Relaxed structures from a DFT study of these cases:
- a 2-atom Ta cluster on Ti(0001)
- a single Ta adatom on Ti(0001)
- a 3-atom Ta cluster on Ti(0001)
- a 4-atom Ta cluster on Ti(0001)
- a 5-atom Ta cluster on Ti(0001)
- a 6-atom Ta cluster on Ti(0001)

They can include metastable forms and reference structures, such as a clean host or a free molecule. Learned potentials proposed many of the starting structures, and made any amorphous part.

A slab (Ta6Ti64, net moment 10.6 μB), relaxed in PBEsol with the first 32 atoms held:
70
Lattice="11.6044 0 0 5.8022 10.0497 0 0 0 25.1666" pbc="T T F"
Ti 0 0 1.982
Ti 2.901 0 1.982
Ti 5.802 0 1.982
Ti 8.703 0 1.982
Ti 1.45 2.512 1.982
Ti 4.352 2.512 1.982
Ti 7.253 2.512 1.982
Ti 10.154 2.512 1.982
Ti 2.901 5.025 1.982
Ti 5.802 5.025 1.982
Ti 8.703 5.025 1.982
Ti 11.604 5.025 1.982
Ti 4.352 7.537 1.982
Ti 7.253 7.537 1.982
Ti 10.154 7.537 1.982
Ti 13.055 7.537 1.982
Ti 2.901 1.675 4.273
Ti 5.802 1.675 4.273
Ti 8.703 1.675 4.273
Ti 11.604 1.675 4.273
Ti 4.352 4.187 4.273
Ti 7.253 4.187 4.273
Ti 10.154 4.187 4.273
Ti 13.055 4.187 4.273
Ti 5.802 6.7 4.273
Ti 8.703 6.7 4.273
Ti 11.604 6.7 4.273
Ti 14.506 6.7 4.273
Ti 7.253 9.212 4.273
Ti 10.154 9.212 4.273
Ti 13.055 9.212 4.273
Ti 15.956 9.212 4.273
Ti 4.305 2.505 6.494
Ti 7.35 2.474 6.493
Ti 2.908 4.977 6.527
Ti 5.749 5.029 6.539
Ti 8.687 5.086 6.531
Ti 11.572 9.969 6.548
Ti 10.213 2.514 6.598
Ti 4.463 7.602 6.611
Ti 12.906 7.64 6.643
Ti 8.673 10.024 6.65
Ti 12.998 2.609 6.688
Ti 11.728 5.144 6.693
Ti 10.045 7.453 6.742
Ti 14.49 9.969 6.723
Ti 7.223 7.46 6.784
Ti 11.593 0.118 6.874
Ti 14.465 6.787 8.549
Ti 5.866 1.701 8.559
Ti 7.245 4.113 8.66
Ti 10.126 4.239 8.678
Ti 8.859 1.706 8.827
Ti 4.281 4.026 8.807
Ti 10.155 9.243 8.811
Ti 2.797 1.678 8.86
Ti 7.299 9.161 8.92
Ti 13.171 4.311 9.039
Ti 5.625 6.465 8.986
Ti 8.637 6.519 9.003
Ti 11.567 6.805 8.979
Ti 15.911 9.097 8.977
Ti 12.996 9.422 9.028
Ti 11.622 1.903 9.059
Ta 3.527 5.761 10.745
Ta 4.651 1.413 10.826
Ta 8.692 3.767 10.77
Ta 7.319 1.597 10.948
Ta 5.744 3.955 11.001
Ta 2.921 3.283 11.125

A slab (Ta6Ti64, net moment 10.9 μB), relaxed in PBEsol with the first 32 atoms held:
70
Lattice="11.6044 0 0 5.8022 10.0497 0 0 0 25.1666" pbc="T T F"
Ti 0 0 1.982
Ti 2.901 0 1.982
Ti 5.802 0 1.982
Ti 8.703 0 1.982
Ti 1.45 2.512 1.982
Ti 4.352 2.512 1.982
Ti 7.253 2.512 1.982
Ti 10.154 2.512 1.982
Ti 2.901 5.025 1.982
Ti 5.802 5.025 1.982
Ti 8.703 5.025 1.982
Ti 11.604 5.025 1.982
Ti 4.352 7.537 1.982
Ti 7.253 7.537 1.982
Ti 10.154 7.537 1.982
Ti 13.055 7.537 1.982
Ti 2.901 1.675 4.273
Ti 5.802 1.675 4.273
Ti 8.703 1.675 4.273
Ti 11.604 1.675 4.273
Ti 4.352 4.187 4.273
Ti 7.253 4.187 4.273
Ti 10.154 4.187 4.273
Ti 13.055 4.187 4.273
Ti 5.802 6.7 4.273
Ti 8.703 6.7 4.273
Ti 11.604 6.7 4.273
Ti 14.506 6.7 4.273
Ti 7.253 9.212 4.273
Ti 10.154 9.212 4.273
Ti 13.055 9.212 4.273
Ti 15.956 9.212 4.273
Ti 4.412 2.484 6.521
Ti 14.471 5.038 6.544
Ti 13.129 7.639 6.536
Ti 1.497 2.54 6.553
Ti 10.089 2.545 6.555
Ti 11.693 4.92 6.559
Ti 5.83 5.059 6.637
Ti 9.998 7.593 6.613
Ti 5.786 10.019 6.617
Ti 8.699 9.994 6.58
Ti 7.28 2.555 6.698
Ti 8.785 5.081 6.716
Ti 4.335 7.506 6.676
Ti 7.19 7.456 6.685
Ti 8.679 0.089 6.824
Ti 11.537 9.965 6.769
Ti 11.56 6.777 8.487
Ti 2.965 1.585 8.681
Ti 11.565 1.71 8.747
Ti 4.334 4.189 8.75
Ti 5.835 1.698 8.805
Ti 14.283 6.57 8.836
Ti 7.227 9.2 8.788
Ti 8.805 1.872 8.936
Ti 7.261 4.242 8.897
Ti 10.332 4.298 8.873
Ti 5.667 6.678 8.91
Ti 8.688 6.746 8.935
Ti 12.995 9.115 8.944
Ti 15.975 9.182 8.909
Ti 10.082 9.228 9.038
Ti 13.216 3.902 9.229
Ta 12.175 5.819 10.79
Ta 1.484 1.387 10.902
Ta 3.836 2.738 10.913
Ta 11.057 3.169 10.99
Ta 3.35 5.397 11.001
Ta 13.319 3.73 12.185

A slab (Ta6Ti64, net moment 15.1 μB), relaxed in r2SCAN+rVV10 with the first 32 atoms held:
70
Lattice="11.712 0 0 5.856 10.1429 0 0 0 25.4" pbc="T T F"
Ti 0 0 2
Ti 2.928 0 2
Ti 5.856 0 2
Ti 8.784 0 2
Ti 1.464 2.535 2
Ti 4.392 2.535 2
Ti 7.32 2.535 2
Ti 10.248 2.535 2
Ti 2.928 5.072 2
Ti 5.856 5.072 2
Ti 8.784 5.072 2
Ti 11.712 5.072 2
Ti 4.392 7.607 2
Ti 7.32 7.607 2
Ti 10.248 7.607 2
Ti 13.176 7.607 2
Ti 2.928 1.691 4.313
Ti 5.856 1.691 4.313
Ti 8.784 1.691 4.313
Ti 11.712 1.691 4.313
Ti 4.392 4.226 4.313
Ti 7.32 4.226 4.313
Ti 10.248 4.226 4.313
Ti 13.176 4.226 4.313
Ti 5.856 6.762 4.313
Ti 8.784 6.762 4.313
Ti 11.712 6.762 4.313
Ti 14.64 6.762 4.313
Ti 7.32 9.297 4.313
Ti 10.248 9.297 4.313
Ti 13.176 9.297 4.313
Ti 16.104 9.297 4.313
Ti 10.203 2.5 6.605
Ti 8.764 5.082 6.555
Ti 11.786 5.093 6.646
Ti 13.133 7.694 6.591
Ti 2.879 0.095 6.728
Ti 7.362 2.418 6.742
Ti 2.885 4.984 6.716
Ti 7.335 7.514 6.741
Ti 10.126 7.573 6.653
Ti 11.797 10.129 6.744
Ti 13.21 2.647 6.785
Ti 5.717 5.137 6.786
Ti 4.497 7.671 6.758
Ti 5.877 10.09 6.772
Ti 4.481 2.498 6.926
Ti 14.722 10.125 6.899
Ti 7.235 4.127 8.724
Ti 14.658 6.753 8.678
Ti 11.721 1.748 8.791
Ti 10.272 4.263 8.756
Ti 11.657 6.95 8.844
Ti 7.498 9.143 8.936
Ti 10.28 9.352 8.855
Ti 8.77 6.462 9.044
Ti 5.989 1.602 9.143
Ti 2.85 1.696 9.102
Ti 4.26 4.277 9.08
Ti 5.919 6.77 9.129
Ti 13.257 9.19 9.092
Ti 8.941 1.849 9.185
Ti 16.208 9.286 9.164
Ti 12.968 4.418 9.31
Ta 8.592 4.231 10.879
Ta 13.472 6.839 10.879
Ta 10.969 2.975 10.96
Ta 9.197 8.048 10.97
Ta 10.858 5.778 11.11
Ta 11.632 8.628 11.191

A slab (Ta6Ti64, net moment 16.2 μB), relaxed in RPBE with the first 32 atoms held:
70
Lattice="11.8676 0 0 5.9338 10.2777 0 0 0 25.7376" pbc="T T F"
Ti 0 0 2.027
Ti 2.967 0 2.027
Ti 5.934 0 2.027
Ti 8.9 0 2.027
Ti 1.483 2.569 2.027
Ti 4.451 2.569 2.027
Ti 7.418 2.569 2.027
Ti 10.384 2.569 2.027
Ti 2.967 5.139 2.027
Ti 5.934 5.139 2.027
Ti 8.9 5.139 2.027
Ti 11.867 5.139 2.027
Ti 4.451 7.708 2.027
Ti 7.418 7.708 2.027
Ti 10.384 7.708 2.027
Ti 13.351 7.708 2.027
Ti 2.967 1.713 4.37
Ti 5.934 1.713 4.37
Ti 8.9 1.713 4.37
Ti 11.867 1.713 4.37
Ti 4.451 4.282 4.37
Ti 7.418 4.282 4.37
Ti 10.384 4.282 4.37
Ti 13.351 4.282 4.37
Ti 5.934 6.852 4.37
Ti 8.9 6.852 4.37
Ti 11.867 6.852 4.37
Ti 14.835 6.852 4.37
Ti 7.418 9.421 4.37
Ti 10.384 9.421 4.37
Ti 13.351 9.421 4.37
Ti 16.318 9.421 4.37
Ti 8.883 5.148 6.635
Ti 10.358 2.537 6.676
Ti 11.94 5.155 6.7
Ti 10.264 7.677 6.717
Ti 13.328 7.785 6.659
Ti 2.929 0.088 6.797
Ti 7.467 2.444 6.802
Ti 2.926 5.046 6.777
Ti 5.776 5.212 6.838
Ti 7.424 7.609 6.791
Ti 4.555 7.798 6.804
Ti 5.952 10.228 6.825
Ti 11.956 10.259 6.801
Ti 13.398 2.669 6.854
Ti 4.564 2.518 7.006
Ti 14.925 10.272 6.967
Ti 7.299 4.182 8.814
Ti 14.883 6.84 8.783
Ti 11.877 1.767 8.892
Ti 10.413 4.329 8.871
Ti 11.825 7.036 8.951
Ti 7.596 9.254 9.016
Ti 10.425 9.491 8.974
Ti 4.312 4.317 9.132
Ti 6.109 1.611 9.206
Ti 2.897 1.717 9.155
Ti 8.882 6.567 9.155
Ti 5.974 6.864 9.163
Ti 13.425 9.307 9.185
Ti 16.431 9.393 9.198
Ti 9.067 1.923 9.284
Ti 13.143 4.483 9.39
Ta 8.711 4.305 11.01
Ta 13.631 6.912 11.011
Ta 11.111 3.046 11.096
Ta 9.307 8.194 11.109
Ta 10.978 5.898 11.237
Ta 11.801 8.775 11.309

A slab (Ta6Ti64, net moment 11.9 μB), relaxed in r2SCAN+rVV10 with the first 32 atoms held:
70
Lattice="11.712 0 0 5.856 10.1429 0 0 0 25.4" pbc="T T F"
Ti 0 0 2
Ti 2.928 0 2
Ti 5.856 0 2
Ti 8.784 0 2
Ti 1.464 2.535 2
Ti 4.392 2.535 2
Ti 7.32 2.535 2
Ti 10.248 2.535 2
Ti 2.928 5.072 2
Ti 5.856 5.072 2
Ti 8.784 5.072 2
Ti 11.712 5.072 2
Ti 4.392 7.607 2
Ti 7.32 7.607 2
Ti 10.248 7.607 2
Ti 13.176 7.607 2
Ti 2.928 1.691 4.313
Ti 5.856 1.691 4.313
Ti 8.784 1.691 4.313
Ti 11.712 1.691 4.313
Ti 4.392 4.226 4.313
Ti 7.32 4.226 4.313
Ti 10.248 4.226 4.313
Ti 13.176 4.226 4.313
Ti 5.856 6.762 4.313
Ti 8.784 6.762 4.313
Ti 11.712 6.762 4.313
Ti 14.64 6.762 4.313
Ti 7.32 9.297 4.313
Ti 10.248 9.297 4.313
Ti 13.176 9.297 4.313
Ti 16.104 9.297 4.313
Ti 4.423 2.505 6.638
Ti 10.188 2.561 6.645
Ti 11.797 4.964 6.62
Ti 14.6 5.077 6.644
Ti 13.233 7.704 6.616
Ti 1.506 2.569 6.661
Ti 10.114 7.661 6.707
Ti 8.766 10.113 6.712
Ti 17.548 10.121 6.737
Ti 7.339 2.564 6.808
Ti 5.853 5.088 6.752
Ti 8.866 5.129 6.817
Ti 16.088 7.592 6.785
Ti 8.755 0.058 6.912
Ti 7.274 7.523 6.853
Ti 11.67 10.084 6.854
Ti 11.677 6.772 8.567
Ti 2.938 1.634 8.849
Ti 11.72 1.74 8.87
Ti 4.333 4.218 8.889
Ti 10.442 4.332 8.926
Ti 14.437 6.623 8.905
Ti 5.875 1.705 8.973
Ti 7.329 4.273 9.03
Ti 7.297 9.291 8.965
Ti 8.891 1.845 9.074
Ti 5.724 6.713 9.06
Ti 8.82 6.789 9.124
Ti 13.12 9.173 9.093
Ti 10.212 9.315 9.14
Ti 16.098 9.27 9.079
Ti 13.313 3.983 9.342
Ta 12.243 5.964 10.866
Ta 1.448 1.53 11.12
Ta 3.771 2.853 11.122
Ta 11.114 3.284 11.114
Ta 3.322 5.518 11.136
Ta 13.348 3.91 12.339

A slab (Ta6Ti64, net moment 13.4 μB), relaxed in RPBE with the first 32 atoms held:
70
Lattice="11.8676 0 0 5.9338 10.2777 0 0 0 25.7376" pbc="T T F"
Ti 0 0 2.027
Ti 2.967 0 2.027
Ti 5.934 0 2.027
Ti 8.9 0 2.027
Ti 1.483 2.569 2.027
Ti 4.451 2.569 2.027
Ti 7.418 2.569 2.027
Ti 10.384 2.569 2.027
Ti 2.967 5.139 2.027
Ti 5.934 5.139 2.027
Ti 8.9 5.139 2.027
Ti 11.867 5.139 2.027
Ti 4.451 7.708 2.027
Ti 7.418 7.708 2.027
Ti 10.384 7.708 2.027
Ti 13.351 7.708 2.027
Ti 2.967 1.713 4.37
Ti 5.934 1.713 4.37
Ti 8.9 1.713 4.37
Ti 11.867 1.713 4.37
Ti 4.451 4.282 4.37
Ti 7.418 4.282 4.37
Ti 10.384 4.282 4.37
Ti 13.351 4.282 4.37
Ti 5.934 6.852 4.37
Ti 8.9 6.852 4.37
Ti 11.867 6.852 4.37
Ti 14.835 6.852 4.37
Ti 7.418 9.421 4.37
Ti 10.384 9.421 4.37
Ti 13.351 9.421 4.37
Ti 16.318 9.421 4.37
Ti 4.497 2.541 6.699
Ti 1.525 2.597 6.725
Ti 10.329 2.598 6.717
Ti 11.949 5.041 6.706
Ti 14.801 5.143 6.709
Ti 13.417 7.798 6.694
Ti 5.944 5.165 6.805
Ti 16.299 7.679 6.842
Ti 10.232 7.762 6.763
Ti 8.892 10.24 6.753
Ti 17.786 10.258 6.79
Ti 7.441 2.593 6.862
Ti 8.977 5.19 6.873
Ti 7.358 7.634 6.867
Ti 11.819 10.207 6.914
Ti 8.882 0.073 6.979
Ti 11.829 6.918 8.69
Ti 3.005 1.639 8.932
Ti 5.963 1.728 9.025
Ti 11.857 1.758 8.981
Ti 4.415 4.278 8.99
Ti 14.616 6.707 9.041
Ti 7.396 9.42 9.004
Ti 9.016 1.899 9.131
Ti 7.426 4.325 9.087
Ti 10.574 4.382 9.064
Ti 5.801 6.818 9.112
Ti 8.899 6.889 9.136
Ti 13.298 9.308 9.139
Ti 16.35 9.389 9.11
Ti 10.33 9.43 9.193
Ti 13.509 4.009 9.475
Ta 12.462 5.966 11.053
Ta 1.499 1.48 11.213
Ta 3.875 2.834 11.213
Ta 11.307 3.274 11.262
Ta 3.41 5.528 11.283
Ta 13.594 3.862 12.495
